Relaxed structures from a DFT study of interstitial Mo at the 1/2⟨111⟩ edge dislocation in Mo (Im-3m)

They can include metastable forms and reference structures, such as a clean host or a free molecule. Learned potentials proposed many of the starting structures, and made any amorphous part.

The defect in the dipole's cell (Mo610), relaxed in PBEsol with the first 429 atoms held:
610
Lattice="39.4671 0 0 0.48 30.9928 -2.5555 0 0 7.6665" pbc="T T T"
Mo 0.737 15.525 -1.279
Mo 19.166 15.548 -1.276
Mo 3.352 15.666 -1.283
Mo 16.553 15.688 -1.271
Mo 5.978 15.79 -1.285
Mo 13.926 15.808 -1.269
Mo 8.623 15.868 -1.281
Mo 11.278 15.875 -1.274
Mo 0.596 20.058 -1.292
Mo 3.249 20.169 -1.292
Mo 16.651 20.191 -1.264
Mo 5.921 20.255 -1.288
Mo 8.605 20.305 -1.281
Mo 11.294 20.31 -1.274
Mo 13.979 20.27 -1.267
Mo 3.116 24.606 -1.279
Mo 16.776 24.633 -1.279
Mo 5.853 24.684 -1.278
Mo 8.585 24.732 -1.278
Mo 11.314 24.739 -1.277
Mo 14.043 24.704 -1.277
Mo 39.632 28.833 -1.274
Mo 2.982 28.958 -1.275
Mo 16.897 29.002 -1.282
Mo 5.782 29.067 -1.276
Mo 8.563 29.141 -1.276
Mo 14.105 29.103 -1.283
Mo 11.332 29.156 -1.281
Mo 7.921 9.15 -0.061
Mo 0.536 0.027 -0.001
Mo 17.433 0.123 -0.001
Mo 3.369 0.162 -0.002
Mo 6.193 0.287 -0.003
Mo 14.602 0.259 -0.001
Mo 8.998 0.365 -0.001
Mo 11.792 0.355 -0.001
Mo 26 4.092 0.002
Mo 28.751 4.053 -0.001
Mo 31.499 4.063 -0.003
Mo 34.255 4.121 -0.004
Mo 23.237 4.174 0.003
Mo 37.024 4.211 -0.005
Mo 0.342 4.321 -0.009
Mo 20.457 4.281 0.006
Mo 3.151 4.448 -0.015
Mo 17.654 4.41 0.012
Mo 6.005 4.602 -0.018
Mo 14.806 4.567 0.015
Mo 11.882 4.737 0
Mo 8.942 4.756 -0.001
Mo 26.061 8.509 -0.007
Mo 28.769 8.474 -0.003
Mo 31.477 8.481 0.001
Mo 34.185 8.527 0.005
Mo 23.36 8.578 -0.009
Mo 36.887 8.604 0.007
Mo 20.668 8.673 -0.008
Mo 39.581 8.703 0.005
Mo 2.783 8.817 0
Mo 17.996 8.785 -0.003
Mo 15.368 8.926 0.015
Mo 5.402 8.957 -0.021
Mo 10.372 9.237 0.008
Mo 28.786 12.909 -0.006
Mo 31.459 12.915 0.003
Mo 26.12 12.958 -0.013
Mo 34.122 12.977 0.009
Mo 23.472 13.054 -0.015
Mo 36.768 13.08 0.011
Mo 20.845 13.179 -0.012
Mo 39.395 13.207 0.009
Mo 2.541 13.349 0.006
Mo 18.233 13.32 -0.008
Mo 5.145 13.5 0.004
Mo 15.631 13.474 -0.004
Mo 7.76 13.626 0.002
Mo 13.021 13.609 -0.001
Mo 10.391 13.67 0
Mo 39.271 17.75 -0.011
Mo 2.426 17.883 -0.013
Mo 18.353 17.864 0.012
Mo 5.066 17.995 -0.012
Mo 15.719 17.981 0.014
Mo 7.724 18.072 -0.007
Mo 10.396 18.096 0.002
Mo 13.065 18.064 0.01
Mo 2.286 22.367 -0.008
Mo 15.813 22.448 0.007
Mo 4.986 22.452 -0.007
Mo 7.693 22.509 -0.004
Mo 10.401 22.529 0.001
Mo 13.109 22.507 0.004
Mo 2.124 26.756 0.004
Mo 4.898 26.854 0.002
Mo 7.657 26.924 0.001
Mo 10.407 26.95 0
Mo 13.156 26.926 -0.003
Mo 15.914 26.857 -0.004
Mo 38.594 30.931 -0.001
Mo 12.836 9.119 0.058
Mo 4.847 6.682 1.25
Mo 7.726 6.818 1.226
Mo 22.242 2.038 1.281
Mo 36.157 2.006 1.274
Mo 38.969 2.127 1.272
Mo 19.421 2.17 1.283
Mo 2.33 2.26 1.269
Mo 16.58 2.319 1.285
Mo 5.179 2.408 1.269
Mo 8.033 2.543 1.271
Mo 13.721 2.477 1.281
Mo 10.875 2.571 1.279
Mo 25.12 6.316 1.276
Mo 27.85 6.268 1.276
Mo 30.578 6.262 1.276
Mo 33.309 6.298 1.277
Mo 22.385 6.396 1.278
Mo 36.044 6.367 1.277
Mo 19.643 6.496 1.283
Mo 38.785 6.46 1.275
Mo 2.066 6.567 1.267
Mo 16.886 6.612 1.296
Mo 14.068 6.742 1.31
Mo 11.056 6.852 1.3
Mo 27.882 10.699 1.27
Mo 30.571 10.69 1.277
Mo 33.258 10.725 1.284
Mo 22.534 10.842 1.262
Mo 25.2 10.752 1.264
Mo 35.934 10.801 1.29
Mo 38.594 10.906 1.29
Mo 1.764 11.03 1.288
Mo 19.887 10.957 1.265
Mo 17.268 11.093 1.27
Mo 4.369 11.178 1.281
Mo 14.681 11.264 1.281
Mo 6.945 11.353 1.271
Mo 12.107 11.42 1.286
Mo 9.524 11.462 1.274
Mo 35.846 15.293 1.283
Mo 38.463 15.43 1.279
Mo 20.036 15.499 1.276
Mo 1.608 15.573 1.275
Mo 17.425 15.642 1.284
Mo 4.225 15.71 1.271
Mo 6.857 15.822 1.271
Mo 14.804 15.772 1.287
Mo 9.509 15.879 1.276
Mo 12.163 15.86 1.284
Mo 1.477 20.097 1.264
Mo 4.138 20.201 1.263
Mo 14.872 20.248 1.29
Mo 17.538 20.157 1.291
Mo 6.814 20.276 1.27
Mo 9.502 20.311 1.276
Mo 12.19 20.302 1.284
Mo 1.288 24.542 1.279
Mo 4.029 24.635 1.277
Mo 17.689 24.604 1.276
Mo 6.765 24.704 1.276
Mo 9.495 24.739 1.278
Mo 12.223 24.732 1.278
Mo 14.953 24.684 1.278
Mo 1.106 28.876 1.282
Mo 3.917 28.997 1.28
Mo 17.833 28.961 1.272
Mo 6.712 29.097 1.28
Mo 12.255 29.145 1.275
Mo 15.033 29.074 1.272
Mo 9.486 29.154 1.278
Mo 37.95 4.246 2.55
Mo 1.275 4.361 2.545
Mo 4.096 4.495 2.539
Mo 6.971 4.659 2.537
Mo 26.964 8.493 2.55
Mo 21.564 8.639 2.547
Mo 24.26 8.552 2.547
Mo 6.254 9.014 2.521
Mo 8.748 9.203 2.507
Mo 27.007 12.936 2.544
Mo 24.353 13.019 2.54
Mo 21.718 13.135 2.542
Mo 19.102 13.271 2.546
Mo 0.676 17.796 2.544
Mo 3.303 17.923 2.542
Mo 5.95 18.025 2.544
Mo 0.491 22.3 2.548
Mo 3.185 22.398 2.547
Mo 5.887 22.475 2.549
Mo 1.48 0.072 2.554
Mo 18.378 0.075 2.554
Mo 4.312 0.206 2.554
Mo 15.544 0.216 2.554
Mo 7.13 0.321 2.553
Mo 12.727 0.331 2.556
Mo 9.93 0.373 2.554
Mo 24.16 4.143 2.558
Mo 26.917 4.074 2.557
Mo 29.666 4.051 2.554
Mo 32.417 4.078 2.552
Mo 35.176 4.148 2.552
Mo 21.386 4.243 2.561
Mo 18.592 4.365 2.566
Mo 15.761 4.51 2.57
Mo 12.871 4.684 2.567
Mo 9.923 4.78 2.555
Mo 29.671 8.472 2.554
Mo 32.38 8.492 2.558
Mo 35.087 8.55 2.561
Mo 37.787 8.635 2.562
Mo 1.008 8.739 2.56
Mo 18.882 8.746 2.551
Mo 3.665 8.86 2.552
Mo 16.235 8.876 2.562
Mo 13.665 9.045 2.599
Mo 11.18 9.222 2.593
Mo 29.677 12.905 2.552
Mo 32.348 12.93 2.561
Mo 35.006 13.008 2.566
Mo 37.646 13.12 2.566
Mo 0.801 13.253 2.564
Mo 3.409 13.399 2.561
Mo 16.498 13.422 2.551
Mo 6.015 13.547 2.559
Mo 13.892 13.569 2.553
Mo 8.635 13.652 2.557
Mo 11.269 13.661 2.556
Mo 19.227 17.82 2.566
Mo 16.6 17.945 2.569
Mo 13.952 18.041 2.567
Mo 8.614 18.086 2.55
Mo 11.287 18.092 2.56
Mo 16.712 22.421 2.562
Mo 8.596 22.52 2.553
Mo 11.304 22.526 2.557
Mo 14.012 22.491 2.56
Mo 39.732 26.682 2.562
Mo 3.05 26.791 2.558
Mo 16.837 26.826 2.55
Mo 5.819 26.882 2.557
Mo 8.574 26.938 2.556
Mo 11.323 26.948 2.554
Mo 14.074 26.907 2.552
Mo 39.539 30.976 2.555
Mo 37.092 2.045 3.829
Mo 20.364 2.124 3.837
Mo 0.443 2.17 3.827
Mo 3.277 2.308 3.824
Mo 17.53 2.267 3.84
Mo 14.674 2.425 3.839
Mo 6.132 2.458 3.825
Mo 8.98 2.568 3.826
Mo 11.822 2.555 3.837
Mo 26.031 6.296 3.831
Mo 28.759 6.262 3.831
Mo 31.488 6.269 3.831
Mo 34.22 6.318 3.832
Mo 23.297 6.366 3.832
Mo 36.957 6.397 3.832
Mo 0.233 6.494 3.828
Mo 20.558 6.461 3.835
Mo 2.987 6.605 3.816
Mo 17.809 6.572 3.845
Mo 5.788 6.724 3.801
Mo 8.73 6.847 3.791
Mo 26.093 10.73 3.821
Mo 28.778 10.691 3.827
Mo 31.467 10.697 3.834
Mo 34.152 10.747 3.842
Mo 23.421 10.809 3.817
Mo 36.823 10.834 3.845
Mo 20.767 10.916 3.819
Mo 39.476 10.945 3.845
Mo 18.138 11.045 3.824
Mo 2.636 11.076 3.842
Mo 5.231 11.236 3.833
Mo 15.54 11.203 3.832
Mo 7.805 11.399 3.826
Mo 12.967 11.376 3.841
Mo 10.387 11.468 3.835
Mo 36.719 15.337 3.837
Mo 20.905 15.451 3.829
Mo 39.334 15.478 3.833
Mo 2.48 15.62 3.828
Mo 18.296 15.595 3.837
Mo 15.679 15.732 3.841
Mo 5.101 15.752 3.825
Mo 7.739 15.848 3.828
Mo 13.045 15.837 3.841
Mo 10.394 15.881 3.835
Mo 39.184 20.016 3.82
Mo 2.362 20.134 3.819
Mo 18.423 20.121 3.846
Mo 5.028 20.23 3.821
Mo 15.762 20.221 3.846
Mo 7.709 20.293 3.827
Mo 10.398 20.313 3.834
Mo 13.085 20.288 3.841
Mo 2.202 24.575 3.833
Mo 4.942 24.661 3.832
Mo 7.675 24.72 3.832
Mo 10.405 24.741 3.833
Mo 13.133 24.72 3.833
Mo 15.864 24.66 3.832
Mo 2.045 28.918 3.836
Mo 18.771 28.919 3.827
Mo 4.851 29.034 3.835
Mo 15.964 29.04 3.828
Mo 7.638 29.122 3.835
Mo 13.179 29.128 3.829
Mo 10.409 29.159 3.832
Mo 15.018 6.695 3.86
Mo 12.106 6.833 3.881
Mo 19.324 0.027 5.11
Mo 2.425 0.117 5.11
Mo 5.254 0.248 5.109
Mo 16.488 0.17 5.109
Mo 8.065 0.348 5.109
Mo 13.663 0.298 5.111
Mo 10.86 0.369 5.109
Mo 25.081 4.116 5.113
Mo 27.834 4.061 5.111
Mo 30.582 4.054 5.108
Mo 33.335 4.097 5.107
Mo 22.313 4.207 5.115
Mo 36.099 4.179 5.106
Mo 19.526 4.322 5.119
Mo 38.878 4.283 5.103
Mo 2.211 4.403 5.099
Mo 5.047 4.546 5.093
Mo 16.71 4.458 5.126
Mo 13.843 4.626 5.127
Mo 7.948 4.712 5.099
Mo 10.895 4.772 5.108
Mo 25.16 8.528 5.103
Mo 27.866 8.482 5.106
Mo 30.574 8.474 5.11
Mo 33.283 8.508 5.114
Mo 22.462 8.607 5.102
Mo 35.988 8.576 5.117
Mo 19.774 8.708 5.104
Mo 38.685 8.668 5.117
Mo 1.898 8.776 5.114
Mo 17.114 8.829 5.112
Mo 4.54 8.907 5.101
Mo 14.512 8.981 5.139
Mo 7.095 9.082 5.061
Mo 9.574 9.234 5.087
Mo 27.895 12.919 5.101
Mo 30.568 12.907 5.111
Mo 25.235 12.986 5.096
Mo 33.236 12.951 5.118
Mo 35.888 13.042 5.121
Mo 22.594 13.093 5.096
Mo 19.972 13.224 5.099
Mo 38.521 13.163 5.121
Mo 1.672 13.3 5.119
Mo 4.277 13.45 5.115
Mo 17.365 13.37 5.104
Mo 14.762 13.523 5.107
Mo 6.886 13.59 5.114
Mo 12.146 13.64 5.111
Mo 9.513 13.667 5.112
Mo 38.4 17.703 5.101
Mo 1.55 17.84 5.099
Mo 20.099 17.774 5.12
Mo 17.478 17.906 5.124
Mo 4.184 17.96 5.098
Mo 14.837 18.013 5.123
Mo 6.836 18.051 5.101
Mo 9.504 18.094 5.109
Mo 12.177 18.081 5.118
Mo 1.388 22.334 5.103
Mo 4.085 22.426 5.103
Mo 17.611 22.392 5.118
Mo 6.79 22.494 5.105
Mo 9.499 22.527 5.11
Mo 12.207 22.519 5.113
Mo 14.913 22.471 5.117
Mo 1.196 26.72 5.116
Mo 3.974 26.824 5.113
Mo 17.761 26.792 5.105
Mo 6.739 26.905 5.112
Mo 9.491 26.947 5.111
Mo 12.239 26.94 5.108
Mo 14.993 26.884 5.107
Mo 37.65 30.886 5.111
Mo 12.011 9.179 5.168
Mo 6.746 6.771 6.35
Mo 35.223 1.969 6.385
Mo 21.304 2.08 6.392
Mo 38.03 2.085 6.383
Mo 1.385 2.214 6.382
Mo 18.477 2.218 6.394
Mo 4.227 2.357 6.38
Mo 15.628 2.372 6.396
Mo 7.084 2.505 6.384
Mo 12.77 2.521 6.391
Mo 9.927 2.575 6.386
Mo 24.209 6.34 6.387
Mo 26.94 6.28 6.386
Mo 29.668 6.26 6.387
Mo 32.398 6.281 6.387
Mo 35.132 6.341 6.387
Mo 21.472 6.427 6.389
Mo 37.871 6.428 6.387
Mo 1.149 6.53 6.381
Mo 18.727 6.533 6.397
Mo 3.913 6.644 6.367
Mo 15.956 6.653 6.412
Mo 13.098 6.794 6.433
Mo 9.837 6.851 6.375
Mo 26.987 10.712 6.378
Mo 29.674 10.688 6.385
Mo 32.363 10.709 6.392
Mo 24.31 10.779 6.374
Mo 35.044 10.772 6.399
Mo 21.649 10.878 6.373
Mo 37.71 10.868 6.401
Mo 0.888 10.987 6.401
Mo 19.011 11 6.377
Mo 3.505 11.125 6.396
Mo 16.403 11.146 6.383
Mo 6.089 11.297 6.385
Mo 13.826 11.325 6.396
Mo 8.665 11.438 6.381
Mo 11.248 11.452 6.396
Mo 21.775 15.403 6.383
Mo 37.592 15.383 6.391
Mo 29.671 19.538 -1.275
Mo 27.082 19.603 -1.271
Mo 32.265 19.609 -1.286
Mo 24.503 19.769 -1.265
Mo 34.85 19.761 -1.292
Mo 21.91 19.936 -1.26
Mo 37.445 19.915 -1.291
Mo 19.292 20.076 -1.262
Mo 24.959 24.288 -1.259
Mo 22.214 24.424 -1.271
Mo 37.129 24.395 -1.278
Mo 0.389 24.507 -1.279
Mo 19.496 24.54 -1.275
Mo 28.252 28.45 -1.27
Mo 31.123 28.455 -1.275
Mo 25.387 28.575 -1.274
Mo 33.974 28.567 -1.28
Mo 22.529 28.741 -1.28
Mo 36.818 28.711 -1.273
Mo 19.703 28.88 -1.282
Mo 27.848 24.156 -1.181
Mo 31.403 24.18 -1.216
Mo 34.382 24.277 -1.249
Mo 28.801 17.343 -0.003
Mo 26.175 17.424 0.001
Mo 31.431 17.354 -0.004
Mo 34.054 17.457 -0.007
Mo 23.566 17.564 0.005
Mo 36.663 17.598 -0.009
Mo 20.962 17.717 0.009
Mo 28.85 21.812 -0.012
Mo 31.311 21.819 0.019
Mo 26.348 21.919 0.001
Mo 33.834 21.984 -0.014
Mo 23.785 22.104 0.016
Mo 36.433 22.132 -0.015
Mo 21.158 22.245 0.015
Mo 39.078 22.257 -0.012
Mo 18.496 22.356 0.01
Mo 27.191 26.315 0.03
Mo 30.191 26.273 -0.017
Mo 33.161 26.376 -0.003
Mo 24.272 26.499 -0.006
Mo 36.023 26.526 0.007
Mo 21.459 26.641 -0.003
Mo 38.814 26.646 0.005
Mo 18.678 26.76 -0.005
Mo 30.146 30.633 0.001
Mo 27.341 30.67 0.003
Mo 32.952 30.694 0
Mo 24.526 30.786 0.002
Mo 35.77 30.808 -0.001
Mo 21.693 30.928 0.001
Mo 25.903 24.237 1.229
Mo 29.336 24.203 1.212
Mo 32.503 24.189 1.224
Mo 30.586 1.849 1.276
Mo 25.04 1.927 1.281
Mo 27.818 1.854 1.279
Mo 33.362 1.91 1.274
Mo 27.91 15.139 1.272
Mo 30.563 15.125 1.276
Mo 25.267 15.221 1.268
Mo 33.212 15.182 1.281
Mo 22.645 15.35 1.271
Mo 30.543 19.542 1.267
Mo 27.949 19.581 1.277
Mo 33.129 19.643 1.265
Mo 25.362 19.716 1.288
Mo 35.711 19.813 1.26
Mo 22.775 19.883 1.29
Mo 20.17 20.032 1.292
Mo 38.317 19.962 1.261
Mo 35.312 24.316 1.267
Mo 23.133 24.381 1.273
Mo 38.038 24.435 1.273
Mo 20.4 24.503 1.281
Mo 29.192 28.438 1.283
Mo 26.33 28.528 1.279
Mo 32.059 28.478 1.274
Mo 34.923 28.616 1.278
Mo 23.477 28.689 1.276
Mo 20.642 28.836 1.273
Mo 37.761 28.756 1.281
Mo 34.926 17.497 2.549
Mo 37.532 17.648 2.546
Mo 29.677 21.752 2.548
Mo 32.195 21.806 2.539
Mo 27.182 21.888 2.54
Mo 34.721 22.017 2.538
Mo 37.317 22.173 2.54
Mo 28.142 26.292 2.549
Mo 31.198 26.304 2.518
Mo 25.21 26.449 2.544
Mo 34.142 26.432 2.544
Mo 22.386 26.602 2.546
Mo 29.68 17.336 2.553
Mo 27.048 17.387 2.553
Mo 32.31 17.377 2.55
Mo 24.435 17.512 2.559
Mo 21.832 17.666 2.562
Mo 24.628 22.032 2.554
Mo 22.03 22.196 2.567
Mo 19.383 22.321 2.566
Mo 36.96 26.57 2.559
Mo 19.603 26.724 2.55
Mo 28.278 30.639 2.559
Mo 31.077 30.64 2.558
Mo 25.468 30.739 2.558
Mo 33.887 30.725 2.554
Mo 22.638 30.879 2.558
Mo 36.713 30.85 2.554
Mo 31.241 23.984 3.732
Mo 28.74 1.846 3.834
Mo 25.97 1.896 3.837
Mo 31.511 1.863 3.831
Mo 34.294 1.941 3.831
Mo 23.177 1.999 3.838
Mo 28.793 15.127 3.828
Mo 31.448 15.135 3.835
Mo 26.146 15.187 3.824
Mo 34.093 15.212 3.838
Mo 23.517 15.302 3.824
Mo 28.809 19.547 3.825
Mo 31.404 19.572 3.838
Mo 26.222 19.664 3.828
Mo 33.99 19.701 3.827
Mo 23.641 19.83 3.847
Mo 36.578 19.866 3.816
Mo 21.042 19.986 3.849
Mo 26.488 24.113 3.83
Mo 33.665 24.192 3.848
Mo 23.971 24.33 3.834
Mo 36.252 24.355 3.835
Mo 21.302 24.466 3.834
Mo 38.945 24.472 3.833
Mo 18.588 24.573 3.835
Mo 30.155 28.429 3.834
Mo 27.29 28.471 3.84
Mo 33.018 28.514 3.83
Mo 24.433 28.63 3.834
Mo 35.871 28.662 3.834
Mo 21.586 28.789 3.83
Mo 38.7 28.796 3.837
Mo 28.897 24.004 3.936
Mo 30.554 17.34 5.107
Mo 27.919 17.359 5.108
Mo 33.181 17.414 5.106
Mo 25.301 17.461 5.112
Mo 35.793 17.548 5.104
Mo 22.699 17.613 5.117
Mo 27.989 21.765 5.119
Mo 30.488 21.772 5.115
Mo 33.004 21.927 5.126
Mo 25.476 21.967 5.132
Mo 22.901 22.147 5.127
Mo 35.577 22.071 5.106
Mo 38.197 22.216 5.101
Mo 20.271 22.283 5.125
Mo 29.186 26.3 5.148
Mo 32.214 26.325 5.119
Mo 26.183 26.383 5.139
Mo 35.091 26.489 5.128
Mo 23.321 26.551 5.113
Mo 37.89 26.61 5.12
Mo 20.528 26.684 5.109
Mo 29.213 30.629 5.111
Mo 26.41 30.699 5.112
Mo 32.014 30.658 5.108
Mo 23.583 30.832 5.114
Mo 34.828 30.763 5.11
Mo 20.746 30.976 5.111
Mo 29.663 1.845 6.387
Mo 26.895 1.873 6.392
Mo 32.436 1.884 6.385
Mo 24.111 1.961 6.393
Mo 29.678 15.121 6.385
Mo 27.028 15.161 6.382
Mo 32.331 15.154 6.391
Mo 34.97 15.249 6.394
Mo 24.392 15.261 6.381

The defect in the perfect supercell (Mo217), relaxed in PBEsol with the first 40 atoms held:
217
Lattice="21.6841 0 0 10.8421 19.9182 3.8332 0 0 7.6665" pbc="T T T"
Mo 13.553 0 0
Mo 14.456 0 2.556
Mo 14.456 8.853 2.556
Mo 9.035 13.279 2.556
Mo 11.746 13.279 2.556
Mo 14.456 13.279 2.556
Mo 17.167 13.279 2.556
Mo 13.553 2.213 3.833
Mo 13.553 6.639 3.833
Mo 13.553 11.066 3.833
Mo 21.684 15.492 3.833
Mo 24.395 15.492 3.833
Mo 27.105 15.492 3.833
Mo 12.649 0 5.111
Mo 12.649 8.853 5.111
Mo 9.939 13.279 5.111
Mo 12.649 13.279 5.111
Mo 15.36 13.279 5.111
Mo 18.07 13.279 5.111
Mo 23.491 17.705 5.111
Mo 26.202 17.705 5.111
Mo 11.746 11.066 6.389
Mo 14.456 11.066 6.389
Mo 19.877 15.492 6.389
Mo 22.588 15.492 6.389
Mo 25.298 15.492 6.389
Mo 28.009 15.492 6.389
Mo 13.553 8.853 7.667
Mo 10.842 13.279 7.667
Mo 13.553 13.279 7.667
Mo 16.263 13.279 7.667
Mo 24.395 17.705 7.667
Mo 12.649 11.066 8.944
Mo 15.36 11.066 8.944
Mo 20.781 15.492 8.944
Mo 23.491 15.492 8.944
Mo 26.202 15.492 8.944
Mo 28.912 15.492 8.944
Mo 22.588 17.705 10.222
Mo 25.298 17.705 10.222
Mo 3.382 4.418 0.89
Mo 1.787 2.157 1.209
Mo 20.72 2.163 1.238
Mo 4.594 2.123 1.343
Mo 7.283 2.183 1.315
Mo 9.965 2.2 1.291
Mo 12.655 2.208 1.28
Mo 15.349 2.207 1.275
Mo 18.038 2.198 1.266
Mo 12.655 6.645 1.281
Mo 4.591 6.723 1.34
Mo 7.283 6.669 1.315
Mo 9.966 6.653 1.29
Mo 22.515 4.425 2.248
Mo 17.139 4.426 2.55
Mo 19.808 4.426 2.542
Mo 17.153 8.864 2.548
Mo 19.86 8.874 2.536
Mo 22.569 8.889 2.523
Mo 6.38 4.425 2.614
Mo 9.061 4.426 2.57
Mo 11.757 4.426 2.563
Mo 14.449 4.426 2.551
Mo 6.35 8.88 2.583
Mo 9.053 8.87 2.57
Mo 11.754 8.86 2.561
Mo 25.308 8.897 2.571
Mo 25.298 13.287 2.557
Mo 28.011 13.286 2.559
Mo 3.784 4.428 3.15
Mo 2.711 2.067 3.832
Mo 10.856 2.208 3.84
Mo 16.25 2.207 3.828
Mo 18.949 2.199 3.808
Mo 21.648 2.18 3.764
Mo 10.855 6.645 3.839
Mo 16.25 6.645 3.827
Mo 18.948 6.655 3.809
Mo 21.646 6.671 3.766
Mo 24.395 6.786 3.835
Mo 8.141 11.077 3.842
Mo 10.85 11.073 3.838
Mo 16.257 11.073 3.829
Mo 18.964 11.078 3.823
Mo 21.679 11.082 3.826
Mo 24.395 11.086 3.833
Mo 27.113 11.082 3.841
Mo 10.841 15.484 3.83
Mo 13.553 15.483 3.834
Mo 16.264 15.486 3.837
Mo 18.977 15.488 3.839
Mo 29.814 15.488 3.829
Mo 13.552 19.893 3.834
Mo 21.697 19.909 3.839
Mo 5.46 2.181 3.9
Mo 8.157 2.198 3.858
Mo 5.458 6.673 3.902
Mo 8.156 6.654 3.858
Mo 16.287 19.885 3.856
Mo 18.997 19.894 3.854
Mo 23.32 4.425 4.516
Mo 7.298 4.427 5.124
Mo 9.967 4.427 5.117
Mo 12.656 4.426 5.115
Mo 15.348 4.426 5.103
Mo 18.044 4.426 5.097
Mo 20.725 4.427 5.052
Mo 7.248 8.874 5.13
Mo 9.952 8.864 5.119
Mo 15.351 8.859 5.106
Mo 18.053 8.87 5.097
Mo 20.756 8.88 5.078
Mo 23.486 8.898 5.094
Mo 26.222 8.889 5.136
Mo 7.231 13.283 5.116
Mo 20.779 13.285 5.108
Mo 23.491 13.287 5.109
Mo 26.204 13.288 5.114
Mo 9.929 17.686 5.103
Mo 12.648 17.691 5.108
Mo 15.365 17.692 5.118
Mo 18.079 17.689 5.12
Mo 20.79 17.698 5.118
Mo 28.903 17.696 5.106
Mo 4.59 4.428 5.418
Mo 22.514 2.13 6.326
Mo 22.511 6.729 6.323
Mo 3.633 2.157 6.448
Mo 6.386 2.166 6.429
Mo 9.069 2.198 6.401
Mo 11.758 2.208 6.391
Mo 14.451 2.208 6.386
Mo 17.14 2.2 6.377
Mo 19.823 2.183 6.352
Mo 11.757 6.646 6.391
Mo 14.451 6.644 6.386
Mo 6.386 6.69 6.429
Mo 9.068 6.655 6.401
Mo 17.14 6.653 6.376
Mo 19.822 6.67 6.352
Mo 6.335 11.085 6.397
Mo 9.045 11.075 6.394
Mo 17.158 11.073 6.381
Mo 19.868 11.082 6.38
Mo 22.583 11.079 6.382
Mo 25.3 11.08 6.392
Mo 9.032 15.488 6.384
Mo 11.743 15.483 6.386
Mo 14.456 15.484 6.391
Mo 17.168 15.486 6.392
Mo 11.726 19.882 6.364
Mo 14.462 19.873 6.406
Mo 17.191 19.891 6.422
Mo 19.894 19.901 6.403
Mo 22.597 19.912 6.394
Mo 27.996 19.907 6.381
Mo 30.699 19.897 6.37
Mo 25.319 6.696 6.458
Mo 23.724 4.436 6.775
Mo 18.87 4.427 7.648
Mo 21.389 4.424 7.638
Mo 18.95 8.877 7.646
Mo 21.661 8.886 7.644
Mo 5.716 4.428 7.695
Mo 8.236 4.426 7.685
Mo 10.875 4.427 7.677
Mo 13.553 4.426 7.667
Mo 16.231 4.426 7.656
Mo 5.446 8.888 7.686
Mo 8.156 8.876 7.688
Mo 10.854 8.862 7.673
Mo 16.251 8.862 7.661
Mo 24.396 8.878 7.666
Mo 8.134 13.283 7.671
Mo 18.97 13.283 7.661
Mo 21.684 13.285 7.663
Mo 24.394 13.288 7.666
Mo 27.106 13.287 7.67
Mo 10.834 17.689 7.659
Mo 13.553 17.685 7.667
Mo 16.269 17.689 7.674
Mo 18.984 17.692 7.677
Mo 21.691 17.698 7.671
Mo 27.098 17.698 7.662
Mo 29.807 17.694 7.658
Mo 15.348 6.645 8.942
Mo 18.037 6.655 8.932
Mo 20.719 6.687 8.904
Mo 23.472 6.696 8.885
Mo 18.062 11.075 8.938
Mo 20.772 11.084 8.935
Mo 23.49 11.078 8.94
Mo 9.937 15.485 8.941
Mo 12.65 15.484 8.943
Mo 15.363 15.484 8.947
Mo 12.639 19.874 8.929
Mo 26.193 19.911 8.939
Mo 28.894 19.901 8.93
Mo 31.598 19.891 8.917
Mo 7.238 11.082 8.952
Mo 9.948 11.073 8.952
Mo 26.207 11.08 8.95
Mo 18.073 15.488 8.95
Mo 15.379 19.882 8.977
Mo 18.088 19.897 8.964
Mo 20.794 19.907 8.952
Mo 19.875 13.283 10.216
Mo 22.585 13.286 10.22
Mo 11.74 17.691 10.216
Mo 14.457 17.693 10.227
Mo 17.176 17.687 10.231
Mo 19.886 17.696 10.228
Mo 28 17.698 10.215
Mo 30.709 17.689 10.214
Mo 27.093 19.908 11.494
Mo 29.792 19.895 11.479
Mo 32.502 19.883 11.48
